Relaxed structures: Pm-3m TaIr3(100) on Pm-3m SrTiO3(100)

1 cell of TaIr3(100) on 1 of SrTiO3(100), with [001] along [010]; the film is strained by +0.4% and +0.4% in the plane and −0.1% along its normal. The learned potential PET-MAD placed the film on the substrate, for up to three pairs of terminations. DFT then relaxed up to 6 Å on each side of the interface, with the rest of the substrate held and the rest of the film rigid, and the same atoms of each slab alone.

The strained slab of Pm-3m TaIr3(100) alone (9 Ir and 3 Ta atoms), relaxed in r2SCAN+rVV10:
12
Lattice="3.902 0 0 0 3.902 0 0 0 23.04" pbc="T T F"
Ta 1.958 0.005 6.79
Ir 0.007 1.955 6.755
Ir 0.007 0.005 8.626
Ir 1.958 1.956 8.626
Ta 1.958 0.005 10.616
Ir 0.007 1.956 10.595
Ir 0.007 0.005 12.506
Ir 1.958 1.955 12.508
Ta 1.959 0.005 14.52
Ir 0.006 1.955 14.474
Ir 0.01 0.002 16.296
Ir 1.96 1.957 16.296

The interface (9 Ir, 15 O, 5 Sr, 3 Ta and 5 Ti atoms), relaxed in r2SCAN+rVV10:
37
Lattice="3.902 0 0 0 3.902 0 0 0 43.2" pbc="T T F"
O 1.948 1.948 7.027
Sr 0.004 0.002 7.236
Ti 1.952 1.952 8.927
O 3.901 1.949 8.973
O 1.95 3.9 8.972
O 1.95 1.949 10.938
Sr 0.002 0.001 10.981
O 1.951 0 12.873
O 0 1.951 12.873
Ti 1.951 1.951 12.873
Sr 0 0 14.825
O 1.951 1.951 14.825
O 1.951 0 16.776
O 0 1.951 16.776
Ti 1.951 1.951 16.776
Sr 0 0 18.727
O 1.951 1.951 18.727
O 1.948 0 20.673
Ti 1.957 1.95 20.675
O 3.899 1.951 20.673
Sr 0.001 0 22.605
O 1.95 1.951 22.617
O 3.901 1.95 24.5
O 1.951 3.901 24.5
Ti 1.951 1.951 24.572
Ir 1.95 0.001 26.584
Ir 0 1.951 26.584
Ta 3.901 0 28.353
Ir 1.95 1.951 28.457
Ir 1.951 0 30.413
Ir 3.901 1.951 30.413
Ta 3.901 0 32.282
Ir 1.95 1.951 32.33
Ir 0.003 1.948 34.289
Ir 1.952 3.901 34.288
Ta 0.003 0 36.152
Ir 1.956 1.945 36.165

The strained slab of Pm-3m TaIr3(100) alone (9 Ir and 3 Ta atoms), relaxed in r2SCAN+rVV10:
12
Lattice="3.902 0 0 0 3.902 0 0 0 23.04" pbc="T T F"
Ir 3.901 1.951 6.754
Ir 1.949 3.901 6.754
Ta 3.9 3.901 8.503
Ir 1.949 1.95 8.586
Ir 1.948 0 10.536
Ir 3.9 1.95 10.537
Ta 3.899 0 12.413
Ir 1.948 1.951 12.461
Ir 0.001 1.947 14.42
Ir 1.95 3.901 14.419
Ir 1.954 1.945 16.295
Ta 0.001 3.901 16.283

The interface (9 Ir, 15 O, 5 Sr, 3 Ta and 5 Ti atoms), relaxed in r2SCAN+rVV10:
37
Lattice="3.902 0 0 0 3.902 0 0 0 43.2" pbc="T T F"
O 1.989 0.035 6.817
O 0.046 1.979 6.824
Ti 1.89 1.905 6.911
Sr 3.867 3.886 8.652
O 1.97 1.957 8.752
O 1.979 0.001 10.703
Ti 1.908 1.948 10.72
O 0.022 1.952 10.702
Sr 0 0 12.642
O 1.951 1.951 12.642
O 1.951 0 14.592
O 0 1.951 14.592
Ti 1.951 1.951 14.592
Sr 0 0 16.543
O 1.951 1.951 16.543
O 1.951 0 18.494
O 0 1.951 18.494
Ti 1.951 1.951 18.494
Sr 0 0.001 20.393
O 1.952 1.951 20.48
O 1.953 0.001 22.436
O 0.002 1.952 22.436
Ti 1.952 1.952 22.362
Sr 0.002 0.001 24.123
O 1.954 1.953 24.57
Ta 1.954 1.953 26.532
Ir 0.004 0.003 26.974
Ir 1.955 0.003 28.731
Ir 0.004 1.954 28.731
Ir 0.004 0.003 30.684
Ta 1.955 1.954 30.671
Ir 1.955 0.002 32.592
Ir 0.004 1.955 32.591
Ir 0.003 0.002 34.558
Ta 1.956 1.955 34.605
Ir 1.957 0.004 36.38
Ir 0.007 1.952 36.38
